Relaxed point defects in Ca8Ta16O31 (Pm)

Each is one defect in a periodic cell, named by the atoms that it adds and removes. Nearby atoms may have rearranged, and its site needn't be the most stable one. Unless it was free, the lattice is the bulk crystal's, which may come from another functional.

Ta in place of one Ca atom (Ca15O62Ta33, charge -2, atomic moments summing to 0.6 μB), loosely relaxed in r2SCAN:
110
Lattice="10.0639 -5.8118 0.003 10.0639 5.8118 0.003 0.0038 0 11.945" pbc="T T T"
Ca 5.967 0.003 0.029
Ca 10.997 0.001 0.046
Ca 16.036 0.022 0.043
O 2.517 0.01 1.531
O 5.068 -1.475 1.645
O 10.086 -1.469 1.649
O 5.08 1.494 1.65
O 10.087 1.483 1.65
O 10.065 -4.3 1.684
O 7.599 -2.895 1.721
O 12.64 -2.87 1.696
O 15.128 -1.463 1.656
O 7.566 0.007 1.682
O 12.603 0.009 1.669
O 17.624 0.01 1.678
O 15.12 1.488 1.656
O 7.601 2.913 1.719
O 12.626 2.889 1.706
O 10.059 4.315 1.693
Ta 11.77 -4.35 2.935
Ta 4.209 0.009 2.916
Ta 19.319 0.007 2.934
Ta 11.765 4.367 2.934
Ta 9.245 -2.897 3.043
Ta 14.28 -2.898 3.028
Ta 6.746 -1.444 2.997
Ta 11.783 -1.446 2.99
Ta 16.817 -1.444 3.003
Ta 9.245 0.008 2.956
Ta 14.28 0.01 2.958
Ta 6.749 1.461 2.997
Ta 11.779 1.461 2.993
Ta 16.814 1.462 3.004
Ta 9.246 2.913 3.043
Ta 14.278 2.916 3.029
O 2.557 0.008 4.215
O 10.1 -4.385 4.321
O 7.565 -2.893 4.323
O 12.603 -2.915 4.292
O 5.039 -1.415 4.333
O 10.094 -1.419 4.344
O 15.115 -1.422 4.348
O 7.595 0.008 4.284
O 12.631 0.008 4.279
O 17.675 0.01 4.281
O 5.037 1.427 4.328
O 10.092 1.431 4.345
O 15.112 1.438 4.35
O 7.568 2.911 4.32
O 12.602 2.933 4.295
O 10.102 4.397 4.325
Ca 11.024 -2.914 5.943
Ca 5.972 2.883 5.934
Ca 5.975 -2.898 5.952
Ca 4.022 -0.024 6.049
Ca 9.105 -0.009 6.038
Ca 14.116 -0.011 6.042
Ca 19.184 -0.01 6.043
Ca 11.038 2.901 5.951
O 10.019 -4.307 7.592
O 4.986 -1.486 7.649
O 10.027 -1.5 7.616
O 15.04 -1.491 7.613
O 7.523 -0.036 7.644
O 12.529 -0.027 7.633
O 17.556 -0.006 7.627
O 5.045 1.437 7.597
O 10.041 1.451 7.61
O 15.045 1.466 7.618
O 10.018 4.251 7.589
O 7.482 -2.924 7.683
O 12.494 -2.897 7.685
O 2.48 -0.019 7.709
O 7.486 2.874 7.652
O 12.509 2.901 7.726
Ta 0.777 -0.028 8.942
Ta 5.846 -0.023 8.926
Ta 10.873 -0.028 8.929
Ta 15.885 -0.017 8.922
Ta 8.322 4.333 8.931
Ta 8.331 -4.384 8.96
Ta 5.834 -2.924 9.013
Ta 10.865 -2.926 9.006
Ta 8.337 -1.478 8.976
Ta 13.349 -1.465 8.991
Ta 3.315 1.438 9.002
Ta 8.337 1.43 8.961
Ta 13.35 1.427 8.978
Ta 5.85 2.895 8.984
Ta 10.862 2.878 9.017
Ta 3.274 -1.43 9.115
O 7.493 -0.019 10.247
O 17.533 -0.023 10.236
O 9.954 4.332 10.237
O 10.082 -4.408 10.346
O 7.522 -2.944 10.293
O 5.081 -1.466 10.334
O 10.021 -1.447 10.333
O 15.06 -1.436 10.307
O 10.015 1.401 10.324
O 15.047 1.408 10.319
O 5.099 1.451 10.286
O 12.515 2.796 10.311
O 7.519 2.894 10.271
O 12.491 -2.986 10.379
Ta 1.983 0.59 11.296
Ca 9.141 -3.01 11.917
Ca 14.199 -2.931 11.904
Ca 9.157 3.039 11.902
Ca 14.08 2.988 11.898

Ta in place of one Ca atom (Ca15O62Ta33, charge -4, atomic moments summing to 1.8 μB), loosely relaxed in r2SCAN:
110
Lattice="10.0639 -5.8118 0.003 10.0639 5.8118 0.003 0.0038 0 11.945" pbc="T T T"
Ca 5.896 -0.001 0.015
Ca 11.009 0 0.011
Ca 16.007 -0.001 0.019
O 10.084 -1.478 1.647
O 10.084 1.476 1.647
O 10.066 -4.314 1.717
O 7.597 -2.908 1.717
O 12.619 -2.894 1.73
O 5.056 -1.48 1.681
O 15.113 -1.481 1.654
O 2.505 0.001 1.68
O 7.544 -0.001 1.68
O 12.595 -0.001 1.665
O 17.617 -0.001 1.676
O 5.056 1.478 1.681
O 15.113 1.478 1.654
O 7.597 2.906 1.717
O 12.62 2.892 1.73
O 10.066 4.313 1.717
Ta 9.237 -0.001 2.948
Ta 11.761 -4.362 2.99
Ta 9.239 -2.904 3.046
Ta 14.271 -2.906 3.04
Ta 6.739 -1.453 3
Ta 11.772 -1.452 2.996
Ta 16.807 -1.453 3
Ta 4.199 -0.001 2.966
Ta 14.274 -0.001 2.953
Ta 19.31 -0.001 2.954
Ta 6.74 1.452 3
Ta 11.772 1.451 2.996
Ta 16.807 1.451 3
Ta 9.239 2.902 3.046
Ta 14.271 2.904 3.04
Ta 11.761 4.361 2.989
O 10.079 -4.383 4.349
O 7.561 -2.903 4.32
O 12.597 -2.904 4.316
O 10.081 -1.418 4.342
O 15.11 -1.426 4.346
O 2.551 -0.001 4.285
O 7.593 0 4.282
O 12.626 -0.001 4.278
O 17.664 -0.001 4.288
O 10.081 1.418 4.342
O 15.11 1.425 4.346
O 7.561 2.902 4.32
O 12.597 2.903 4.315
O 10.08 4.382 4.348
O 5.041 -1.429 4.352
O 5.041 1.428 4.352
Ca 5.976 2.893 5.95
Ca 5.976 -2.894 5.95
Ca 11.017 -2.899 5.962
Ca 9.101 -0.001 6.039
Ca 14.123 0 6.038
Ca 11.017 2.898 5.962
Ca 4.03 -0.001 6.106
Ca 19.204 0 6.076
O 10.02 -4.273 7.588
O 5.05 -1.469 7.596
O 10.024 -1.479 7.581
O 15.063 -1.476 7.58
O 7.525 0 7.628
O 12.516 0 7.584
O 17.565 0 7.615
O 5.049 1.468 7.596
O 10.024 1.478 7.58
O 15.063 1.476 7.58
O 10.02 4.272 7.587
O 7.495 -2.899 7.65
O 12.497 -2.889 7.677
O 2.491 -0.001 7.742
O 7.495 2.898 7.65
O 12.498 2.889 7.678
Ta 8.338 -4.356 8.941
Ta 13.356 -1.436 8.94
Ta 5.85 0 8.914
Ta 10.862 0 8.898
Ta 15.894 0 8.904
Ta 13.357 1.436 8.94
Ta 8.338 4.356 8.941
Ta 5.852 -2.912 8.982
Ta 10.868 -2.894 9.001
Ta 8.341 -1.452 8.959
Ta 0.804 0 8.98
Ta 8.341 1.452 8.959
Ta 5.852 2.913 8.982
Ta 10.867 2.893 9.001
Ta 3.299 -1.442 9.086
Ta 3.3 1.442 9.084
O 7.491 0 10.246
O 17.53 0 10.235
O 9.975 -4.347 10.27
O 7.526 -2.916 10.278
O 12.522 -2.755 10.286
O 5.13 -1.483 10.296
O 10.018 -1.417 10.328
O 15.057 -1.419 10.293
O 10.017 1.417 10.33
O 15.057 1.419 10.293
O 5.129 1.483 10.295
O 12.521 2.753 10.286
O 7.526 2.916 10.278
O 9.975 4.347 10.271
Ta 2.301 -0.001 11.32
Ca 9.166 -3.035 11.895
Ca 14.061 -3.024 11.875
Ca 9.165 3.035 11.894
Ca 14.061 3.025 11.875

Ta in place of one O atom (Ca16O61Ta33, charge +1), loosely relaxed in r2SCAN:
110
Lattice="10.0639 -5.8118 0.003 10.0639 5.8118 0.003 0.0038 0 11.945" pbc="T T T"
Ca 6.011 -0.073 0.02
Ca 16.095 0.1 0.041
Ca 0.85 -0.231 0.115
O 12.673 -2.952 1.461
O 10.086 -4.367 1.58
O 5.076 -1.51 1.638
O 10.099 -1.492 1.586
O 15.191 -1.455 1.642
O 2.552 -0.065 1.622
O 12.641 0.008 1.641
O 5.115 1.434 1.62
O 10.111 1.452 1.63
O 7.587 -2.934 1.706
O 7.592 -0.028 1.653
O 17.659 -0.02 1.682
O 15.141 1.476 1.656
O 7.605 2.883 1.704
O 12.644 2.885 1.707
O 10.071 4.257 1.668
Ta 11.801 -4.387 2.901
Ta 11.807 -1.475 2.9
Ta 4.231 -0.025 2.92
Ta 9.273 -0.03 2.916
Ta 14.302 -0.015 2.939
Ta 19.328 -0.02 2.946
Ta 9.27 -2.93 2.99
Ta 14.303 -2.927 2.957
Ta 6.765 -1.474 2.985
Ta 16.837 -1.467 2.999
Ta 6.769 1.423 2.981
Ta 11.802 1.428 2.976
Ta 16.831 1.432 3.004
Ta 9.259 2.87 3.036
Ta 14.294 2.887 3.036
Ta 11.797 4.329 2.988
O 12.622 -2.933 4.205
O 12.643 -0.052 4.231
O 2.579 0.003 4.225
O 7.626 -0.029 4.246
O 10.133 -4.388 4.286
O 7.606 -2.922 4.297
O 10.132 -1.462 4.274
O 15.117 -1.459 4.307
O 5.062 -1.43 4.324
O 17.69 -0.016 4.278
O 5.052 1.419 4.295
O 10.115 1.393 4.316
O 15.13 1.405 4.338
O 7.582 2.874 4.306
O 12.62 2.881 4.308
O 10.105 4.372 4.332
Ca 5.984 -2.903 5.902
Ca 11.088 -2.897 5.89
Ca 5.987 2.911 5.92
Ca 11.031 2.916 5.928
Ca 9.106 0.038 5.987
Ca 14.098 -0.027 6.035
Ca 19.189 0.014 6.022
Ca 4.024 0.052 6.025
O 10.052 -4.341 7.608
O 7.478 -2.885 7.643
O 4.966 -1.442 7.586
O 10.022 -1.378 7.55
O 17.597 0.038 7.644
O 7.505 0.056 7.596
O 5.03 1.529 7.613
O 10.034 1.549 7.6
O 15.034 1.49 7.603
O 15.048 -1.455 7.654
O 12.531 0.015 7.653
O 2.445 0.06 7.675
O 7.503 2.967 7.667
O 12.501 2.95 7.688
O 10.05 4.38 7.653
O 12.528 -2.881 7.755
Ta 8.333 -4.31 8.941
Ta 10.831 -2.81 8.943
Ta 8.313 -1.397 8.897
Ta 5.848 0.034 8.881
Ta 10.865 0.05 8.884
Ta 15.903 0.036 8.911
Ta 8.337 1.497 8.931
Ta 5.824 -2.876 8.958
Ta 3.31 -1.429 8.958
Ta 0.812 0.054 8.959
Ta 13.353 1.468 8.965
Ta 5.859 2.95 8.98
Ta 10.874 2.944 9.018
Ta 8.341 4.403 8.963
Ta 13.328 -1.417 9.11
Ta 3.334 1.475 9.085
O 7.48 -2.857 10.223
O 7.486 0.027 10.195
O 17.565 0.065 10.23
O 4.99 -1.411 10.273
O 9.935 -1.348 10.25
O 15.163 -1.344 10.303
O 5.128 1.412 10.272
O 10.028 1.443 10.285
O 15.063 1.473 10.286
O 7.508 2.944 10.269
O 12.563 2.951 10.284
O 10.012 4.41 10.318
O 10.068 -4.296 10.383
Ta 11.974 -3.452 11.186
Ca 14.693 -2.859 11.873
Ca 8.958 -2.797 11.886
Ca 11.131 -0.025 11.919
Ca 9.072 2.816 11.9
Ca 14.143 2.902 11.913

Ta in place of one O atom (Ca16O61Ta33, charge +3), loosely relaxed in r2SCAN:
110
Lattice="10.0639 -5.8118 0.003 10.0639 5.8118 0.003 0.0038 0 11.945" pbc="T T T"
Ca 0.99 0.024 0.031
Ca 5.985 0.016 0.018
Ca 11.026 0.019 0.022
Ca 16.046 0.007 0.013
O 10.098 -4.28 1.638
O 10.067 -1.421 1.642
O 15.114 -1.446 1.635
O 12.607 0.062 1.645
O 10.079 1.505 1.622
O 10.095 4.388 1.612
O 12.672 -2.87 1.718
O 7.585 -2.836 1.734
O 5.086 -1.399 1.733
O 7.516 0.045 1.74
O 2.552 0.071 1.694
O 17.639 0.083 1.653
O 5.073 1.495 1.724
O 15.131 1.549 1.653
O 7.603 2.991 1.677
O 12.659 2.967 1.727
Ta 16.825 -1.381 2.938
Ta 9.248 0.049 2.947
Ta 14.28 0.058 2.923
Ta 19.314 0.057 2.93
Ta 11.785 -4.303 2.988
Ta 9.257 -2.853 3.023
Ta 6.753 -1.425 3.031
Ta 11.787 -1.402 2.956
Ta 11.777 1.501 2.967
Ta 16.816 1.501 2.992
Ta 6.759 1.584 3.026
Ta 9.266 2.969 2.977
Ta 11.763 4.41 2.966
Ta 14.288 -2.838 3.077
Ta 4.189 0.069 3.078
Ta 14.282 2.95 3.058
O 12.611 0.054 4.23
O 10.096 -4.325 4.312
O 7.597 -2.865 4.309
O 12.611 -2.822 4.287
O 10.106 -1.379 4.308
O 15.129 -1.325 4.292
O 2.459 0.027 4.275
O 17.662 0.018 4.298
O 10.072 1.447 4.293
O 15.113 1.46 4.328
O 7.654 3.032 4.26
O 10.084 4.429 4.304
O 7.566 0.071 4.43
O 12.579 2.962 4.362
O 5.149 -1.384 4.515
Ta 5.801 0.569 5.409
Ca 11.083 -2.896 5.928
Ca 3.262 -1.236 5.946
Ca 10.79 2.819 5.925
Ca 6.098 -3.061 5.973
Ca 16.684 -1.735 5.98
Ca 13.985 0.025 6.006
Ca 19.334 0.114 6.016
Ca 9.238 -0.083 6.066
O 5.101 1.32 7.202
O 7.515 -0.079 7.545
O 10.051 -4.329 7.633
O 4.953 -1.578 7.596
O 10.044 -1.54 7.641
O 15.028 -1.453 7.553
O 2.438 -0.053 7.615
O 17.576 -0.051 7.554
O 12.497 -0.025 7.629
O 10.037 1.444 7.613
O 15.036 1.44 7.611
O 7.537 2.859 7.601
O 12.496 2.92 7.634
O 10.035 4.309 7.6
O 7.5 -2.954 7.69
O 12.493 -2.925 7.67
Ta 5.821 -0.056 8.818
Ta 13.362 -1.481 8.933
Ta 0.811 -0.03 8.915
Ta 10.87 -0.035 8.925
Ta 15.877 -0.033 8.897
Ta 3.299 1.402 8.851
Ta 8.323 1.409 8.91
Ta 5.831 2.862 8.853
Ta 8.335 4.318 8.927
Ta 8.332 -4.398 8.955
Ta 5.822 -2.949 8.998
Ta 10.883 -2.939 9.027
Ta 3.288 -1.471 8.985
Ta 8.329 -1.496 8.95
Ta 13.345 1.415 8.961
Ta 10.869 2.879 9.006
O 12.605 -2.965 10.232
O 15.065 -1.496 10.23
O 17.53 -0.056 10.204
O 7.445 -0.022 10.176
O 4.99 1.397 10.167
O 7.465 2.852 10.198
O 10.029 -4.427 10.309
O 7.493 -2.945 10.273
O 4.988 -1.438 10.279
O 10.021 -1.446 10.307
O 10.001 1.393 10.286
O 15.035 1.391 10.297
O 12.541 2.871 10.284
O 10.016 4.368 10.287
Ca 9.055 2.911 11.839
Ca 9.073 -2.913 11.889
Ca 14.164 -2.939 11.879
Ca 14.141 2.92 11.909

Ta in place of one O atom (Ca16O61Ta33, charge -1), loosely relaxed in r2SCAN:
110
Lattice="10.0639 -5.8118 0.003 10.0639 5.8118 0.003 0.0038 0 11.945" pbc="T T T"
Ca 5.677 2.906 0.003
O 10.078 -4.337 1.629
O 12.623 -2.903 1.615
O 10.077 -1.47 1.63
O 15.162 -1.415 1.62
O 5.098 1.418 1.617
O 10.093 1.477 1.623
O 7.572 2.908 1.622
O 10.093 4.338 1.624
O 7.591 -2.904 1.697
O 5.046 -1.503 1.651
O 2.543 -0.024 1.656
O 7.565 -0.013 1.657
O 12.607 0.029 1.659
O 17.629 0.017 1.659
O 15.11 1.508 1.653
O 12.622 2.908 1.708
Ta 11.783 -4.353 2.948
Ta 11.783 -1.453 2.947
Ta 4.215 -0.003 2.936
Ta 9.249 -0.003 2.929
Ta 14.279 0.008 2.938
Ta 19.312 0.008 2.931
Ta 9.25 -2.904 3.011
Ta 14.279 -2.903 2.95
Ta 6.75 -1.455 2.99
Ta 16.816 -1.436 2.975
Ta 6.752 1.441 2.973
Ta 11.775 1.455 2.98
Ta 16.815 1.46 2.993
Ta 9.244 2.909 2.995
Ta 14.27 2.909 3.039
Ta 11.775 4.362 2.98
O 2.563 0.016 4.246
O 12.627 -0.01 4.248
O 10.102 -4.373 4.309
O 7.578 -2.903 4.303
O 12.617 -2.903 4.252
O 5.048 -1.417 4.331
O 10.102 -1.433 4.309
O 15.111 -1.44 4.294
O 7.607 0.003 4.258
O 17.671 0.002 4.261
O 5.047 1.446 4.291
O 10.077 1.431 4.31
O 15.112 1.422 4.333
O 7.57 2.908 4.271
O 12.589 2.908 4.305
O 10.077 4.386 4.31
Ca 5.958 -2.905 5.919
Ca 5.993 2.907 5.916
Ca 10.998 2.907 5.929
Ca 11.059 -2.905 5.968
Ca 9.112 -0.01 6.022
Ca 19.175 0.012 6.024
Ca 4.02 0.042 6.053
Ca 14.083 -0.04 6.055
O 10.033 -4.344 7.602
O 7.456 -2.906 7.637
O 4.962 -1.474 7.577
O 10.034 -1.469 7.602
O 15.086 -1.494 7.588
O 2.424 0.006 7.635
O 7.502 0.015 7.595
O 12.488 -0.008 7.638
O 17.566 -0.016 7.598
O 5.023 1.493 7.585
O 10.018 1.488 7.603
O 15.026 1.473 7.58
O 10.017 4.323 7.602
O 7.504 2.905 7.655
O 12.486 2.905 7.66
O 12.492 -2.907 7.774
Ta 8.299 -4.36 8.921
Ta 8.3 -1.452 8.922
Ta 3.269 -1.441 8.948
Ta 0.795 -0.002 8.909
Ta 5.828 -0.009 8.885
Ta 10.859 0.001 8.913
Ta 15.891 0.009 8.887
Ta 8.328 1.447 8.945
Ta 8.327 4.364 8.944
Ta 5.801 -2.906 8.959
Ta 13.332 1.441 8.951
Ta 5.845 2.906 8.95
Ta 10.861 2.905 8.996
Ta 10.848 -2.907 9.085
Ta 13.361 -1.467 9.076
Ta 3.297 1.466 9.075
O 7.462 -2.906 10.25
O 7.468 -0.009 10.217
O 17.531 0.009 10.219
O 9.893 -4.454 10.286
O 4.968 -1.451 10.281
O 9.895 -1.358 10.286
O 15.201 -1.383 10.293
O 5.139 1.383 10.29
O 10.019 1.419 10.299
O 15.031 1.451 10.283
O 7.486 2.906 10.31
O 12.522 2.906 10.277
O 10.019 4.394 10.298
Ta 12.589 -2.902 11.234
Ca 9.106 -2.905 11.845
Ca 5.988 -0.199 11.944
Ca 0.995 0.038 11.934
Ca 11.053 -0.031 11.94
Ca 16.051 0.2 11.947
Ca 9.209 2.91 11.863
Ca 14.067 2.907 11.886

Ta in place of one O atom (Ca16O61Ta33, charge -3), loosely relaxed in r2SCAN:
110
Lattice="10.0639 -5.8118 0.003 10.0639 5.8118 0.003 0.0038 0 11.945" pbc="T T T"
Ca 5.929 -0.032 0.004
Ca 16.074 0.018 0.033
O 10.115 -4.33 1.642
O 12.648 -2.943 1.609
O 10.098 -1.481 1.632
O 10.116 1.463 1.643
O 7.587 -2.918 1.717
O 5.069 -1.492 1.666
O 15.17 -1.469 1.669
O 2.572 -0.049 1.74
O 7.572 -0.014 1.668
O 12.641 0.003 1.67
O 17.648 -0.009 1.682
O 5.101 1.447 1.679
O 15.145 1.467 1.66
O 7.609 2.898 1.71
O 12.657 2.928 1.693
O 10.133 4.305 1.662
Ta 9.273 -0.01 2.929
Ta 19.348 -0.003 2.927
Ta 11.798 -4.375 2.965
Ta 9.27 -2.916 3.016
Ta 14.299 -2.921 3.015
Ta 6.765 -1.461 3.001
Ta 11.801 -1.465 2.958
Ta 16.841 -1.46 3.007
Ta 4.237 -0.011 2.987
Ta 14.3 -0.012 2.964
Ta 6.772 1.441 3.001
Ta 11.8 1.443 2.977
Ta 16.834 1.44 3.009
Ta 9.273 2.894 3.027
Ta 14.296 2.898 3.045
Ta 11.799 4.348 3.028
O 10.116 -4.383 4.312
O 7.591 -2.915 4.315
O 12.618 -2.914 4.281
O 10.114 -1.436 4.309
O 15.128 -1.44 4.341
O 2.579 0.005 4.298
O 7.628 -0.011 4.263
O 12.641 -0.02 4.263
O 17.703 -0.007 4.273
O 5.071 1.43 4.345
O 10.115 1.416 4.324
O 7.596 2.892 4.317
O 12.618 2.879 4.326
O 10.099 4.382 4.337
O 5.07 -1.432 4.355
O 15.128 1.409 4.351
Ca 5.949 -2.902 5.927
Ca 11.046 -2.892 5.962
Ca 9.097 0.055 6.017
Ca 5.988 2.913 5.961
Ca 11.019 2.926 5.965
Ca 14.071 -0.037 6.089
Ca 19.183 0.013 6.057
Ca 4.004 0.088 6.126
O 9.976 -4.288 7.55
O 9.986 -1.387 7.523
O 7.437 -2.896 7.619
O 4.972 -1.454 7.578
O 15.021 -1.471 7.643
O 17.546 0.014 7.624
O 7.476 0.061 7.579
O 5.055 1.52 7.582
O 10.008 1.544 7.591
O 15.005 1.472 7.6
O 10.013 4.343 7.621
O 2.413 0.042 7.706
O 12.497 0.004 7.665
O 12.471 2.911 7.699
O 7.486 2.957 7.667
O 12.496 -2.901 7.778
Ta 8.291 -4.317 8.931
Ta 8.269 -1.404 8.89
Ta 5.81 0.025 8.885
Ta 10.826 0.029 8.889
Ta 15.865 0.012 8.918
Ta 8.313 1.49 8.942
Ta 5.799 -2.894 8.956
Ta 10.777 -2.838 8.961
Ta 3.292 -1.414 8.983
Ta 0.763 0.071 8.969
Ta 13.316 1.449 8.998
Ta 5.821 2.929 8.993
Ta 10.857 2.945 9.025
Ta 8.318 4.392 8.966
Ta 13.3 -1.481 9.136
Ta 3.208 1.456 9.24
O 7.448 -2.868 10.233
O 7.452 0.024 10.208
O 17.524 0.048 10.233
O 9.949 -4.28 10.344
O 5.037 -1.454 10.287
O 15.142 -1.378 10.333
O 9.847 -1.315 10.25
O 5.131 1.424 10.3
O 9.996 1.439 10.298
O 15.062 1.44 10.308
O 7.496 2.934 10.287
O 9.969 4.4 10.348
O 12.528 2.954 10.366
Ta 11.835 -3.59 11.24
Ca 1.656 -0.789 11.758
Ca 14.504 -2.913 11.887
Ca 8.97 -2.81 11.873
Ca 11.225 -0.224 11.852
Ca 9.095 2.861 11.888
Ca 14.229 2.86 11.885

Ta in place of one O atom (Ca16O61Ta33, charge +2, atomic moments summing to 0.7 μB), loosely relaxed in r2SCAN:
110
Lattice="10.0639 -5.8118 0.003 10.0639 5.8118 0.003 0.0038 0 11.945" pbc="T T T"
Ca 0.977 0.026 0.028
Ca 5.981 0.015 0.025
Ca 11.031 0.014 0.028
Ca 16.048 0.001 0.021
O 10.096 -4.282 1.634
O 15.122 -1.451 1.644
O 10.078 -1.429 1.639
O 12.614 0.051 1.645
O 17.643 0.081 1.649
O 10.089 1.5 1.616
O 15.134 1.538 1.65
O 10.094 4.385 1.604
O 12.678 -2.877 1.729
O 7.59 -2.844 1.73
O 5.088 -1.418 1.711
O 7.526 0.024 1.719
O 2.532 0.068 1.674
O 5.077 1.493 1.709
O 7.61 2.999 1.665
O 12.657 2.955 1.717
Ta 16.826 -1.386 2.94
Ta 9.248 0.045 2.943
Ta 14.285 0.049 2.927
Ta 19.316 0.053 2.93
Ta 11.785 -4.306 2.987
Ta 9.259 -2.857 3.022
Ta 6.755 -1.421 3.023
Ta 11.794 -1.411 2.963
Ta 4.178 0.059 3.04
Ta 11.782 1.493 2.967
Ta 16.819 1.497 2.993
Ta 6.783 1.574 3.014
Ta 9.273 2.963 2.972
Ta 11.762 4.403 2.958
Ta 14.313 -2.874 3.108
Ta 14.285 2.947 3.051
O 12.615 0.051 4.237
O 10.096 -4.33 4.316
O 7.6 -2.869 4.307
O 12.602 -2.832 4.297
O 10.103 -1.381 4.313
O 15.14 -1.318 4.303
O 2.455 0.017 4.265
O 17.667 0.014 4.303
O 10.074 1.444 4.293
O 15.117 1.462 4.332
O 7.665 3.023 4.257
O 10.088 4.424 4.305
O 7.545 0.043 4.404
O 12.581 2.959 4.36
O 5.14 -1.385 4.486
Ta 5.654 0.671 5.315
Ca 11.075 -2.887 5.926
Ca 3.279 -1.234 5.938
Ca 10.795 2.814 5.92
Ca 6.099 -3.027 5.963
Ca 16.667 -1.779 5.977
Ca 13.999 0.026 6.005
Ca 19.325 0.108 6.012
Ca 9.182 -0.075 6.052
O 5.08 1.361 7.32
O 10.05 -4.326 7.628
O 4.961 -1.568 7.599
O 10.039 -1.53 7.638
O 15.029 -1.451 7.561
O 2.444 -0.05 7.614
O 7.522 -0.067 7.582
O 17.575 -0.054 7.554
O 12.502 -0.022 7.627
O 10.033 1.443 7.612
O 15.041 1.445 7.608
O 7.54 2.858 7.615
O 12.499 2.921 7.628
O 10.035 4.309 7.596
O 7.501 -2.948 7.689
O 12.493 -2.916 7.67
Ta 5.821 -0.047 8.834
Ta 13.363 -1.476 8.937
Ta 0.812 -0.026 8.911
Ta 10.873 -0.032 8.924
Ta 15.88 -0.031 8.899
Ta 3.307 1.411 8.856
Ta 8.325 1.411 8.924
Ta 5.831 2.861 8.868
Ta 8.336 4.321 8.929
Ta 8.334 -4.396 8.952
Ta 5.825 -2.945 8.997
Ta 10.883 -2.935 9.025
Ta 3.29 -1.468 8.982
Ta 8.33 -1.489 8.958
Ta 13.348 1.418 8.958
Ta 10.871 2.881 9.003
O 12.602 -2.958 10.237
O 15.064 -1.489 10.239
O 17.533 -0.051 10.207
O 7.45 -0.021 10.194
O 4.989 1.401 10.183
O 7.473 2.86 10.209
O 10.028 -4.423 10.307
O 7.496 -2.946 10.274
O 4.989 -1.439 10.283
O 10.025 -1.444 10.312
O 10.01 1.396 10.291
O 15.038 1.394 10.297
O 12.543 2.872 10.282
O 10.02 4.371 10.287
Ca 9.065 2.912 11.843
Ca 9.074 -2.908 11.893
Ca 14.161 -2.931 11.9
Ca 14.145 2.916 11.909

Ta in place of one O atom (Ca16O61Ta33, charge -2, atomic moments summing to 0.7 μB), loosely relaxed in r2SCAN:
110
Lattice="10.0639 -5.8118 0.003 10.0639 5.8118 0.003 0.0038 0 11.945" pbc="T T T"
Ca 5.962 -0.033 0.014
Ca 16.087 0.026 0.038
O 10.115 -4.319 1.635
O 12.647 -2.945 1.587
O 10.096 -1.475 1.632
O 10.116 1.465 1.64
O 7.586 -2.913 1.721
O 5.072 -1.488 1.657
O 15.173 -1.463 1.667
O 2.575 -0.04 1.714
O 7.578 -0.009 1.668
O 12.642 0.008 1.666
O 17.651 -0.005 1.684
O 5.101 1.452 1.667
O 15.15 1.471 1.66
O 7.607 2.901 1.71
O 12.657 2.936 1.682
O 10.134 4.305 1.652
Ta 9.274 -0.006 2.929
Ta 19.349 0.002 2.923
Ta 11.797 -4.37 2.958
Ta 9.271 -2.911 3.016
Ta 14.299 -2.916 3.009
Ta 6.765 -1.456 3.001
Ta 11.801 -1.461 2.951
Ta 16.841 -1.455 3.008
Ta 4.239 -0.007 2.977
Ta 14.302 -0.007 2.96
Ta 6.771 1.445 2.999
Ta 11.801 1.447 2.971
Ta 16.836 1.444 3.011
Ta 9.273 2.898 3.025
Ta 14.297 2.902 3.04
Ta 11.799 4.353 3.02
O 10.12 -4.379 4.311
O 7.593 -2.91 4.315
O 12.618 -2.911 4.273
O 5.067 -1.427 4.35
O 10.119 -1.433 4.309
O 15.127 -1.438 4.337
O 2.58 0.011 4.284
O 7.628 -0.005 4.261
O 12.642 -0.016 4.255
O 17.706 -0.004 4.271
O 5.067 1.433 4.339
O 10.117 1.42 4.32
O 15.129 1.415 4.346
O 7.594 2.896 4.316
O 12.62 2.886 4.317
O 10.102 4.386 4.333
Ca 5.955 -2.901 5.924
Ca 11.05 -2.894 5.957
Ca 19.183 0.012 6.049
Ca 9.092 0.052 6.014
Ca 5.982 2.909 5.959
Ca 11.021 2.925 5.957
Ca 14.075 -0.033 6.081
Ca 4.002 0.077 6.11
O 9.985 -1.392 7.535
O 9.997 -4.316 7.586
O 7.443 -2.902 7.628
O 4.968 -1.456 7.579
O 15.021 -1.472 7.646
O 17.56 0.014 7.634
O 7.467 0.058 7.584
O 5.016 1.517 7.606
O 10.005 1.543 7.59
O 15.01 1.471 7.604
O 10.022 4.356 7.638
O 2.407 0.045 7.703
O 12.5 0.002 7.665
O 12.472 2.907 7.699
O 7.479 2.954 7.672
O 12.494 -2.907 7.793
Ta 8.299 -4.32 8.943
Ta 8.267 -1.405 8.891
Ta 5.801 0.019 8.891
Ta 10.824 0.029 8.886
Ta 15.87 0.011 8.917
Ta 8.308 1.486 8.941
Ta 5.797 -2.894 8.959
Ta 10.784 -2.832 8.976
Ta 3.281 -1.425 8.967
Ta 0.776 0.062 8.993
Ta 13.321 1.446 8.996
Ta 5.816 2.928 9
Ta 10.855 2.932 9.025
Ta 8.32 4.388 8.972
Ta 13.306 -1.467 9.132
Ta 3.218 1.464 9.211
O 7.446 -2.869 10.235
O 9.851 -1.319 10.242
O 7.449 0.021 10.206
O 17.529 0.045 10.234
O 5.012 -1.446 10.293
O 15.143 -1.372 10.333
O 5.097 1.411 10.309
O 9.994 1.432 10.296
O 15.065 1.436 10.304
O 7.488 2.929 10.288
O 9.974 4.39 10.349
O 9.965 -4.277 10.36
O 12.53 2.946 10.364
Ta 11.808 -3.594 11.286
Ca 1.649 -0.894 11.788
Ca 14.512 -2.885 11.886
Ca 8.955 -2.794 11.882
Ca 11.215 -0.207 11.859
Ca 9.074 2.843 11.892
Ca 14.247 2.84 11.889
